Relaxed structures: amorphous SiO2/HfO2 with an oxide layer of 75% Ga and 25% Zr

Each slab has the added oxide between SiO2 below and HfO2 above. Learned potentials melted, quenched and relaxed it. DFT then relaxed only its middle, for up to 12 steps.

A slab (Ga6Hf24O109Si24Zr2), relaxed in r2SCAN:
165
Lattice="10.5 0 0 0 10.5 0 0 0 29" pbc="T T F"
O 7.008 1.477 5.361
O 7.602 4.289 5.394
O 7.91 9.407 5.446
O 3.692 1.853 5.561
O 8.846 6.849 5.619
O 3.615 4.779 5.661
O 2.352 7.379 5.736
O 5.194 10.15 5.765
O 0.074 8.82 5.969
Si 6.789 10.482 6.005
Si 7.038 2.917 6.13
O 2.514 9.981 6.063
Si 9.007 8.393 6.172
Si 3.836 0.393 6.315
Si 3.943 3.288 6.315
Si 7.943 5.652 6.266
Si 2.973 6.073 6.484
Si 1.629 8.667 6.457
O 6.534 6.389 6.578
O 5.534 3.272 6.671
O 1.665 5.462 7.235
O 8.116 2.613 7.296
O 2.869 3.189 7.545
O 4.109 6.675 7.49
O 8.678 5.124 7.63
O 6.96 10.434 7.626
O 0.127 3.354 7.849
O 8.649 8.45 7.77
O 3.984 0.674 7.92
Si 5.672 6.67 7.909
Si 1.584 4.051 8.013
Si 9.042 3.619 8.144
O 1.655 8.47 8.083
Si 7.398 9.168 8.546
O 6.181 8.06 8.605
O 5.913 5.393 8.878
Si 3.926 0.335 9.486
O 1.758 4.409 9.6
Si 1.562 8.928 9.61
O 8.682 3.575 9.706
O 3.071 9.523 9.926
O 0.597 10.133 10.041
O 5.384 0.116 10.135
O 3.361 1.701 10.15
O 7.731 9.559 10.062
O 0.935 7.635 10.346
Si 5.801 5.146 10.484
O 5.105 3.678 10.624
O 9.896 1.637 10.758
Si 9.28 3.067 11.132
O 4.854 6.327 11.109
Si 6.504 9.935 11.061
Si 3.935 2.769 11.223
Si 1.52 4.471 11.201
Si 0.222 0.434 11.4
O 7.136 5.168 11.421
O 0.019 4.027 11.578
O 5.972 8.628 11.839
O 2.695 3.558 11.855
O 1.772 5.884 11.94
Si 0.94 7.268 11.923
O 7.047 0.432 12.19
O 1.496 1.011 12.215
O 8.232 2.927 12.32
Si 5.274 7.269 12.374
O 4.502 1.824 12.47
O 1.774 8.535 12.529
O 9.802 10.118 12.458
O 10.075 7.111 12.737
Ga 3.072 0.791 12.916
Ga 6.671 2.18 12.997
Si 7.016 5.071 13.097
O 4.035 7.615 13.309
O 6.257 6.495 13.373
O 6.071 3.833 13.516
Si 2.81 8.528 13.759
Zr 8.414 10.145 13.82
O 8.284 5.256 14.133
O 3.359 10.022 14.087
Ga 9.362 6.771 14.339
O 7.041 1.177 14.504
O 8.287 8.291 14.693
O 2.056 7.899 15.02
O 9.317 0.287 15.432
O 8.369 3.249 16.148
O 9.719 6.28 16.106
Hf 7.885 1.39 16.301
Ga 8.207 5.061 16.271
Ga 7.575 8.222 16.447
O 6.91 6.488 16.636
O 6.702 9.846 16.573
Ga 2.562 8.178 16.678
O 3.427 6.958 17.716
O 0.915 8.281 17.652
O 3.419 9.445 17.674
O 6.557 1.501 17.928
O 1.115 4.755 18.026
O 8.79 8.357 17.96
O 1.129 1.193 18.072
O 9.149 1.175 18.053
O 4.05 1.387 18.133
O 6.508 4.484 18.053
O 9.129 4.769 18.093
Hf 5.325 10.154 18.119
O 4.008 4.532 18.156
Hf 5.34 6.234 18.186
Hf 10.432 6.462 18.234
Zr 0.088 2.996 18.412
O 5.876 8.194 18.431
Hf 10.495 9.993 18.422
Hf 5.235 2.98 18.636
Hf 2.591 4.858 19.546
Hf 2.861 8.216 19.497
Hf 2.644 1.137 19.564
Hf 7.841 4.69 19.645
Hf 7.87 1.25 19.667
O 1.47 6.639 19.656
Hf 7.631 8.21 19.669
O 6.732 10.104 19.707
O 1.542 2.997 19.776
O 6.718 6.357 19.79
O 1.489 9.837 19.751
O 9.319 2.965 20.018
O 9.256 6.557 19.961
O 4.057 9.968 20.049
O 9.277 9.98 20.047
O 6.742 2.937 20.052
O 4.056 6.482 20.06
O 3.981 2.942 20.166
O 2.887 1.236 21.723
O 8.137 1.218 21.722
O 2.888 4.73 21.716
O 8.137 4.719 21.717
O 2.887 8.238 21.72
O 8.137 8.222 21.72
O 0.166 1.229 21.918
O 5.416 1.227 21.915
O 0.166 4.726 21.918
O 5.416 4.727 21.912
O 0.164 8.231 21.919
O 5.416 8.23 21.914
Hf 4.301 2.977 22.201
Hf 9.552 2.976 22.204
Hf 4.304 6.478 22.198
Hf 9.554 6.476 22.203
Hf 4.3 9.979 22.205
Hf 9.55 9.979 22.207
Hf 1.637 1.232 23.309
Hf 6.886 1.222 23.307
Hf 1.642 4.729 23.304
Hf 6.889 4.721 23.302
Hf 1.639 8.232 23.306
Hf 6.887 8.222 23.305
O 0.491 2.981 23.734
O 2.935 2.985 23.678
O 5.74 2.975 23.729
O 8.181 2.97 23.675
O 0.497 6.481 23.729
O 2.938 6.482 23.67
O 5.744 6.475 23.726
O 8.186 6.466 23.675
O 0.49 9.984 23.735
O 2.932 9.983 23.68
O 5.739 9.975 23.733
O 8.181 9.967 23.681

A slab (Ga6Hf24O109Si24Zr2), relaxed in r2SCAN:
165
Lattice="10.5 0 0 0 10.5 0 0 0 29" pbc="T T F"
O 0.666 5.363 5.324
O 9.705 2.914 5.406
O 2.442 7.147 5.694
O 10.183 0.298 5.833
O 4.953 0.424 5.764
O 7.594 1.298 5.844
O 0.193 8.203 5.93
O 2.316 9.972 5.931
Si 10.303 4.247 6.139
Si 0.956 6.766 6.147
Si 9.18 1.547 6.183
O 4.221 5.457 6.172
O 5.508 2.968 6.3
Si 6.073 1.426 6.447
O 6.653 5.391 6.437
O 4.506 8.368 6.392
Si 0.749 9.684 6.396
Si 3.874 9.891 6.467
O 9.153 5.271 6.598
Si 3.725 6.947 6.63
Si 5.353 4.503 6.817
Si 7.882 5.614 7.443
O 0.578 3.699 7.461
O 0.909 6.389 7.746
O 9.308 1.839 7.781
O 6.154 0.969 8.012
O 0.769 9.697 8.029
O 3.804 10.355 8.031
O 7.91 7.113 8.093
O 3.369 6.848 8.226
O 5.13 4.514 8.438
Si 10.492 2.656 8.556
O 7.689 4.542 8.664
O 1.204 1.643 8.934
Si 2.011 6.292 8.932
Si 4.909 0.551 8.981
Si 0.877 0.098 9.37
Si 6.328 4.57 9.525
O 4.294 1.914 9.65
Si 7.528 7.128 9.691
O 9.934 3.431 9.843
O 2.176 4.946 9.794
O 6.758 8.479 9.988
O 1.624 7.409 10.055
O 9.955 0.155 10.197
O 6.393 6.04 10.183
O 2.053 9.988 10.305
O 5.297 10.327 10.356
O 8.883 6.892 10.541
O 6.28 3.374 10.582
O 4.036 8.182 10.811
Si 2.455 8.515 10.882
Si 4.883 2.613 10.985
Si 5.514 8.853 10.954
Si 2.446 4.499 11.345
Si 10.19 3.453 11.442
O 3.881 3.783 11.433
Si 9.422 0.491 11.71
O 1.275 3.461 11.729
O 7.897 0.26 12.142
O 9.643 2.071 12.051
O 9.509 4.789 12.061
Si 9.034 6.34 12.065
O 5.218 1.76 12.293
O 1.948 8.488 12.426
O 2.571 5.575 12.535
O 5.983 8.623 12.481
O 10.32 10.023 12.65
O 7.606 6.454 12.794
O 10.116 7.289 12.811
Si 0.474 8.626 13.07
Zr 6.779 1.387 13.423
Si 6.504 7.443 13.505
O 5.231 6.513 13.87
Hf 3.745 5.288 14.122
O 7.585 2.973 14.209
O 0.584 1.664 14.744
O 7.271 8.184 14.712
O 0.659 8.819 14.683
O 4.153 3.5 14.878
O 5.81 0.803 15.02
O 2.572 6.019 15.497
Ga 4.497 1.899 15.667
Ga 7.932 3.949 15.653
Hf 1.164 0.082 15.765
Ga 1.454 7.476 15.879
O 2.901 0.973 16.019
Ga 0.505 2.909 16.038
O 7.12 5.608 15.961
Ga 8.133 7.283 16.028
O 9.725 4.181 16.075
O 9.961 6.931 16.223
O 2.607 8.954 16.261
O 0.531 1.554 17.354
O 7.486 3.353 17.4
O 1.44 3.979 17.426
O 4.952 1.167 17.49
O 7.851 8.53 17.475
O 4.74 6.387 17.619
O 1.457 6.665 17.641
O 4.647 3.872 17.701
Hf 10.221 5.456 17.745
O 4.939 9.104 17.717
Hf 3.323 10.254 17.725
O 8.413 0.783 17.832
O 0.938 9.674 17.771
Hf 6.392 5.16 17.943
Hf 3.077 5.297 17.975
Zr 6.616 10.337 17.981
O 8.309 5.9 18.125
Ga 10.02 0.162 18.497
O 2.896 1.445 19.01
Hf 1.195 2.642 19.146
Hf 4.724 2.514 19.161
Hf 8.179 2.512 19.151
Hf 4.771 7.742 19.216
Hf 1.249 8.016 19.201
O 9.973 3.982 19.324
Hf 8.25 7.621 19.264
O 6.474 1.367 19.428
O 10.181 6.756 19.401
O 6.428 6.621 19.489
O 3.005 6.695 19.486
O 3.013 9.24 19.548
O 2.91 3.982 19.623
O 10.043 1.522 19.734
O 6.484 3.912 19.652
O 6.583 9.193 19.665
O 9.854 9.194 19.658
O 1.224 2.844 21.305
O 4.727 2.842 21.3
O 8.225 2.846 21.3
O 1.232 8.095 21.287
O 4.727 8.093 21.298
O 8.226 8.095 21.291
O 1.23 0.124 21.484
O 4.731 0.12 21.497
O 8.228 0.123 21.491
O 1.232 5.369 21.489
O 4.729 5.369 21.49
O 8.23 5.373 21.488
Hf 2.98 4.254 21.784
Hf 6.48 4.255 21.779
Hf 9.978 4.258 21.785
Hf 2.979 9.506 21.776
Hf 6.48 9.507 21.781
Hf 9.979 9.51 21.77
Hf 1.228 1.589 22.885
Hf 4.73 1.592 22.886
Hf 8.229 1.594 22.884
Hf 1.232 6.846 22.873
Hf 4.731 6.84 22.881
Hf 8.231 6.845 22.876
O 9.981 8.141 23.241
O 2.976 0.444 23.305
O 6.482 0.444 23.312
O 9.982 0.446 23.301
O 2.979 2.886 23.26
O 6.477 2.886 23.255
O 9.973 2.89 23.262
O 2.982 5.696 23.306
O 6.481 5.694 23.304
O 9.981 5.7 23.303
O 2.974 8.138 23.251
O 6.483 8.135 23.253

A slab (Ga6Hf24O109Si24Zr2), relaxed in r2SCAN:
165
Lattice="10.5 0 0 0 10.5 0 0 0 29" pbc="T T F"
O 9.567 7.525 5.213
O 6.724 8.22 5.192
O 1.742 6.793 5.669
O 4.538 7.1 5.713
Si 8.147 7.855 5.981
Si 5.357 8.448 6.13
Si 0.199 6.823 6.191
O 7.968 3.675 6.362
O 10.166 5.298 6.441
Si 3.17 6.574 6.441
O 4.016 9.436 6.472
O 5.403 3.307 6.642
O 6.979 1.038 6.654
O 3.407 5.007 6.693
O 7.877 6.436 6.826
O 8.493 9.266 6.763
Si 6.842 2.643 6.99
Si 8.683 5.002 7.047
O 6.141 8.973 7.487
Si 7.304 10.127 7.475
Si 4.506 4.257 7.608
O 0.11 7.643 7.593
O 3.148 7.397 7.846
Si 3.329 9.028 7.921
O 1.824 9.548 8.17
O 5.345 5.358 8.522
O 6.963 2.756 8.6
O 3.683 3.305 8.62
O 8.854 4.557 8.621
O 1.442 1.566 8.67
Si 0.592 8.653 8.757
O 7.638 0.006 9.001
O 9.391 1.949 9.247
O 4.172 9.455 9.236
O 10.077 9.801 9.241
Si 0.129 0.931 9.43
Si 2.505 2.558 9.439
Si 8.344 3.187 9.366
O 1.003 7.627 9.889
O 1.581 3.719 10.118
Si 5.24 5.751 10.123
O 4.274 7.058 10.373
O 7.514 8.382 10.449
Si 7.676 9.978 10.55
O 3.348 1.803 10.603
O 6.771 5.978 10.578
Si 3.959 8.639 10.71
O 9.371 6.472 10.838
O 0.507 1.14 10.988
O 8.08 3.386 10.969
O 4.72 4.505 11.033
Si 0.367 6.96 11.193
Si 7.863 6.99 11.192
O 2.504 9.198 11.252
O 6.518 0.248 11.368
O 8.972 10.174 11.529
Si 1.347 4.257 11.624
O 1.454 5.853 11.614
Zr 4.125 2.9 12.016
O 10.347 4.02 12.125
O 4.836 8.738 12.141
Si 10.074 0.623 12.204
Si 8.925 3.365 12.356
O 0.375 8.041 12.384
O 2.425 3.608 12.633
Si 1.57 9.114 12.623
O 7.787 7.113 12.776
O 9.245 1.849 12.892
Ga 5.798 10.186 12.915
O 0.692 10.408 13.126
O 4.665 1.165 13.187
O 8.165 4.052 13.643
O 2.582 8.677 13.753
O 4.926 3.394 14.096
Ga 7.673 5.981 14.17
Hf 4.32 7.896 14.168
O 5.831 6.261 14.425
O 6.85 1.544 14.484
Si 5.278 1.856 14.571
O 5.655 9.424 14.63
O 3.248 6.12 14.66
Ga 4.699 4.962 14.966
Ga 8.207 2.609 15.086
O 8.612 6.367 15.622
O 9.637 1.689 15.696
O 9.05 9.531 15.71
O 4.574 1.293 15.883
O 3.731 8.549 15.989
O 0.908 7.535 16.145
Ga 9.55 7.793 16.151
O 7.486 3.707 16.335
Si 9.906 0.248 16.359
Hf 2.245 5.977 16.433
O 0.928 4.569 16.495
O 4.07 4.636 16.632
O 0.954 10.375 16.586
Hf 4.925 10.011 16.728
Ga 2.048 8.949 16.874
O 2.701 7.448 17.937
O 9.027 8.133 17.946
O 3.234 10.281 17.88
O 9.285 0.395 17.95
O 6.278 0.541 17.958
Zr 7.79 4.548 18.041
O 6.086 5.755 18.081
O 9.546 5.63 18.161
O 5.977 8.531 18.175
Hf 0.521 4.198 18.381
Hf 4.51 4.41 18.538
O 2.459 5.01 18.508
Hf 7.72 9.558 18.534
O 1.093 2.32 18.863
O 9.19 3.204 18.916
O 3.967 2.525 19.138
O 6.308 3.396 19.05
Hf 2.608 0.981 19.388
Hf 9.78 1.437 19.609
Hf 5.857 1.551 19.638
Hf 6.192 7.018 19.64
Hf 9.514 7.048 19.646
Hf 2.251 6.711 19.713
O 0.754 7.966 19.755
O 7.802 0.557 20.087
O 7.744 5.722 20.093
O 4.362 5.89 20.067
O 7.789 8.298 20.097
O 0.845 0.253 20.187
O 4.362 0.261 20.223
O 0.66 5.431 20.157
O 2.538 1.553 21.802
O 6.049 1.555 21.799
O 9.543 1.56 21.799
O 2.546 6.803 21.794
O 6.041 6.805 21.797
O 9.541 6.808 21.794
O 2.543 4.274 21.99
O 6.042 4.276 21.986
O 9.542 4.281 21.994
O 2.541 9.526 21.991
O 6.042 9.527 21.996
O 9.541 9.531 21.99
Hf 0.791 0.146 22.283
Hf 4.291 0.14 22.282
Hf 7.792 0.146 22.284
Hf 0.794 5.392 22.277
Hf 4.293 5.392 22.277
Hf 7.791 5.394 22.277
Hf 2.542 2.807 23.385
Hf 6.043 2.808 23.381
Hf 9.542 2.808 23.386
Hf 2.541 8.053 23.38
Hf 6.041 8.055 23.383
Hf 9.541 8.058 23.379
O 0.794 6.762 23.748
O 0.789 1.512 23.76
O 4.294 1.511 23.751
O 7.796 1.513 23.759
O 0.793 3.955 23.808
O 4.293 3.953 23.807
O 7.79 3.956 23.806
O 4.292 6.759 23.752
O 7.791 6.762 23.751
O 0.79 9.203 23.807
O 4.288 9.202 23.81
O 7.792 9.204 23.809

A slab (Ga6Hf24O109Si24Zr2), relaxed in r2SCAN:
165
Lattice="10.5 0 0 0 10.5 0 0 0 29" pbc="T T F"
O 8.241 4.316 5.304
O 5.349 4.508 5.436
O 0.232 5.026 5.423
O 10.277 2.437 5.825
O 2.716 5.594 5.837
O 0.695 7.567 5.894
Si 9.689 3.949 6.009
Si 6.854 4.629 6.119
O 0.072 10.287 6.072
Si 1.188 6.043 6.241
O 8.18 1.117 6.266
O 2.595 9.152 6.253
Si 3.985 4.705 6.362
O 5.634 1.477 6.485
Si 9.772 1.103 6.624
O 3.477 3.138 6.601
O 6.851 6.189 6.628
Si 0.996 9.025 6.56
O 5.046 8.304 7.065
Si 7.044 1.832 7.181
Si 4.295 1.884 7.298
O 6.988 3.467 7.27
Si 3.743 9.258 7.402
O 3.729 0.395 7.615
O 9.613 4.097 7.637
O 4.532 5.652 7.613
Si 5.669 6.847 7.568
O 0.929 5.877 7.852
O 0.747 9.041 8.171
O 9.845 1.242 8.275
O 7.288 1.22 8.677
O 4.702 2.615 8.682
Si 10.188 5.199 8.675
O 3.22 8.6 8.795
O 8.946 6.193 8.96
O 6.398 7.083 8.993
Si 1.741 8.566 9.405
Si 8.734 1.508 9.46
Si 7.542 6.269 9.789
O 8.869 3.05 10.017
Si 3.838 3.211 9.956
O 3.161 4.743 9.989
O 0.465 4.75 10.026
O 1.604 7.09 10.085
O 7.057 4.781 10.272
O 2.538 2.31 10.387
Si 1.815 5.528 10.506
O 1.768 9.596 10.636
O 8.849 0.603 10.81
O 4.954 3.046 11.101
O 7.821 7.174 11.093
Si 7.992 3.774 11.205
O 4.212 8.958 11.923
Si 2.18 2.019 11.96
Si 2.705 9.587 11.987
O 7.568 2.472 12.101
O 1.719 5.673 12.157
Si 8.148 0.907 12.284
O 8.567 4.904 12.281
O 2.912 0.641 12.351
O 0.672 2.152 12.411
Si 8.319 6.53 12.502
O 7.052 10.218 12.491
Si 4.759 3.273 12.682
O 3.058 3.217 12.835
O 5.344 4.699 13.009
O 9.644 7.259 12.974
Ga 0.899 7.287 13.073
O 1.855 8.787 13.095
Zr 5.742 8.852 13.164
O 5.278 2.003 13.492
O 7.068 6.977 13.489
O 9.067 0.876 13.667
Ga 1.94 4.731 13.791
Ga 0.183 1.808 14.22
Ga 5.782 5.824 14.333
O 4.654 7.322 14.401
O 1.463 6.437 14.592
O 5.356 10.095 14.624
O 1.78 0.953 14.848
O 1.027 3.476 14.78
Si 5.453 1.204 14.887
O 3.325 4.801 15.108
O 6.865 1.555 15.562
Zr 3.076 7.133 15.668
Ga 8.333 0.586 15.843
O 3.055 9.105 15.834
O 4.314 1.775 15.88
Hf 2.816 3.077 15.945
O 6.123 5.138 15.909
Si 1.855 10.202 15.867
O 9.896 1.499 16.039
O 0.547 9.228 15.989
O 7.589 9.933 17.204
O 2.021 0.542 17.31
O 1.653 6.788 17.441
O 1.492 3.451 17.512
O 3.935 3.835 17.543
O 4.255 7.018 17.466
O 9.573 6.834 17.651
O 6.777 7.022 17.716
O 9.487 3.54 17.82
Hf 5.656 5.172 17.775
Hf 0.288 8.49 17.834
O 4.779 0.051 17.914
O 6.455 3.284 17.888
Hf 0.239 1.788 17.989
Hf 5.772 8.723 18.008
Hf 0.25 5.182 18.059
O 10.054 10.396 18.099
Ga 5.592 1.704 18.176
O 1.901 8.815 19.034
Hf 3.054 0.078 19.113
Hf 3.009 6.951 19.141
Hf 8.043 3.349 19.219
Hf 2.903 3.528 19.239
Hf 8.172 6.917 19.203
Hf 8.37 10.348 19.196
O 7.106 1.418 19.257
O 7.102 5.167 19.336
O 1.798 1.736 19.433
O 1.744 5.234 19.433
O 7.043 8.783 19.51
O 4.32 1.882 19.602
O 4.315 5.301 19.617
O 9.59 8.538 19.634
O 4.361 8.622 19.582
O 9.539 1.766 19.671
O 9.602 5.285 19.696
O 3.18 3.477 21.31
O 8.429 3.47 21.311
O 3.179 6.972 21.31
O 8.428 6.974 21.31
O 3.178 10.47 21.309
O 8.428 10.473 21.311
O 0.459 3.471 21.506
O 5.707 3.472 21.508
O 0.457 6.968 21.507
O 5.707 6.973 21.505
O 0.455 10.47 21.507
O 5.708 10.473 21.507
Hf 4.596 1.721 21.791
Hf 9.844 1.722 21.793
Hf 4.594 5.223 21.793
Hf 9.844 5.219 21.793
Hf 4.594 8.723 21.792
Hf 9.843 8.719 21.792
Hf 1.932 3.471 22.896
Hf 7.181 3.471 22.897
Hf 1.931 6.969 22.896
Hf 7.18 6.972 22.895
Hf 1.93 10.47 22.894
Hf 7.182 10.472 22.898
O 0.786 1.721 23.319
O 3.228 1.723 23.262
O 6.036 1.721 23.322
O 8.478 1.725 23.268
O 0.784 5.22 23.323
O 3.227 5.225 23.268
O 6.034 5.223 23.32
O 8.475 5.223 23.265
O 0.787 8.72 23.317
O 3.228 8.721 23.267
O 6.037 8.724 23.319
O 8.479 8.722 23.268

A slab (Ga6Hf24O109Si24Zr2), relaxed in r2SCAN:
165
Lattice="10.5 0 0 0 10.5 0 0 0 29" pbc="T T F"
O 6.974 1.133 5.319
O 1.548 0.157 5.544
O 4.211 0.313 5.5
O 9.504 0.503 5.51
O 8.792 3.213 5.509
Si 8.408 1.641 5.908
O 10.424 8.464 6.037
Si 5.689 0.572 6.17
Si 2.854 0.858 6.216
O 9.564 5.928 6.158
Si 0.152 10.073 6.203
O 3.076 2.492 6.291
O 7.142 5.053 6.436
Si 8.686 4.574 6.455
O 6.045 9.573 6.665
Si 9.586 7.378 6.935
O 8.088 7.968 7.034
O 4.683 4.481 7.053
O 5.433 1.809 7.207
Si 4.251 2.934 7.352
O 8.391 1.663 7.543
Si 5.97 5.375 7.5
O 5.741 6.997 7.579
Si 6.633 8.383 7.577
O 2.651 0.529 7.826
O 0.215 10.229 7.839
O 0.504 2.255 7.881
O 9.149 4.119 7.949
Si 9.465 2.589 8.345
Si 1.196 0.878 8.46
O 10.138 7.206 8.468
O 3.826 2.789 8.892
O 6.43 4.784 8.936
O 6.766 9.087 9.019
O 9.428 2.334 9.94
Si 10.405 6.888 10.007
O 1.058 0.828 10.063
O 0.841 5.584 10.228
O 5.54 6.961 10.29
Si 5.936 5.356 10.415
Si 6.007 8.553 10.378
O 4.71 9.544 10.392
Si 3.798 3.054 10.47
O 0.659 8.134 10.745
O 9.014 6.544 10.756
Si 10.244 1.312 10.938
O 4.933 4.153 10.869
O 2.504 3.874 10.963
O 3.779 1.535 11.09
O 9.223 0.14 11.317
Si 1.888 5.295 11.443
Si 3.932 10.455 11.461
O 2.694 6.731 11.63
O 6.933 5.374 11.666
O 6.899 8.816 11.689
O 2.618 9.557 11.815
Si 1.842 8.132 11.859
Si 8.486 5.593 11.961
O 9.047 4.118 12.149
O 0.324 1.93 12.315
Ga 8.022 9.999 12.43
O 4.82 10.491 12.826
Ga 0.077 3.603 12.9
O 1.246 4.957 12.891
O 8.782 6.379 13.363
O 1.208 8.032 13.361
O 5.057 2.535 13.599
O 7.155 0.911 13.697
O 8.899 9.032 13.748
Si 5.46 0.979 13.903
O 5.146 5.364 14.035
Si 8.286 7.602 14.261
O 6.706 7.588 14.383
Si 5.434 3.826 14.555
Ga 8.119 2.285 14.706
O 10.001 3.108 14.708
O 7.001 3.632 14.888
Si 5.447 6.719 14.906
O 4.295 7.887 14.962
Zr 0.378 8.617 14.983
O 0.998 10.441 14.96
O 4.916 0.408 15.345
Ga 0.247 1.481 15.507
O 9.126 7.632 15.682
O 4.506 3.591 15.854
O 8.931 1.29 16.044
Zr 3.584 9.397 15.959
O 1.51 4.981 16.212
O 1.772 2.129 16.276
Ga 2.795 3.709 16.305
Ga 10.256 4.373 16.302
O 1.905 8.16 16.288
O 5.771 6.225 16.403
O 8.707 5.244 16.496
Hf 8.823 6.829 17.68
O 4.081 8.514 17.709
O 3.476 0.438 17.797
O 10.284 3.141 17.823
O 6.919 0.32 17.919
O 6.952 2.823 17.946
O 10.375 8.252 17.864
O 0.044 0.536 17.967
O 3.458 5.894 18.022
Hf 1.684 6.876 18.027
O 7.072 7.894 18.048
Hf 8.659 1.518 18.145
O 3.382 3.044 18.067
O 0.057 5.803 18.111
Hf 5.259 6.883 18.173
Hf 5.282 1.541 18.266
Hf 1.743 1.59 18.341
O 8.483 5.368 19.304
O 5.438 5.31 19.447
Hf 10.454 9.476 19.437
Hf 7.037 4.055 19.528
Hf 10.419 4.325 19.509
Hf 3.488 4.409 19.523
Hf 7.062 9.372 19.465
Hf 3.553 9.518 19.491
O 8.73 0.113 19.628
O 1.807 0.079 19.728
O 5.234 0.143 19.721
O 1.732 5.341 19.74
O 1.877 8.06 19.7
O 1.582 2.827 19.928
O 5.212 2.782 19.917
O 8.764 2.807 19.922
O 5.212 8.084 19.953
O 8.79 8.134 19.959
O 3.487 3.961 21.589
O 6.998 3.958 21.592
O 10.494 3.96 21.592
O 3.49 9.208 21.584
O 6.998 9.208 21.586
O 10.493 9.209 21.585
O 3.489 1.431 21.784
O 6.995 1.431 21.781
O 10.491 1.432 21.786
O 3.493 6.68 21.784
O 6.991 6.679 21.78
O 10.49 6.679 21.785
Hf 1.74 2.547 22.075
Hf 5.242 2.545 22.068
Hf 8.743 2.549 22.073
Hf 1.74 7.794 22.066
Hf 5.242 7.795 22.069
Hf 8.742 7.797 22.067
Hf 3.49 5.209 23.176
Hf 6.991 5.211 23.175
Hf 10.491 5.21 23.178
Hf 3.49 10.456 23.171
Hf 6.993 10.46 23.171
Hf 10.491 10.457 23.172
O 5.238 3.914 23.54
O 1.744 9.16 23.541
O 5.242 9.163 23.539
O 8.744 9.163 23.542
O 1.74 1.103 23.601
O 5.242 1.104 23.593
O 8.741 1.106 23.6
O 1.743 3.913 23.552
O 8.746 3.914 23.55
O 1.74 6.356 23.599
O 5.243 6.357 23.602
O 8.737 6.358 23.598
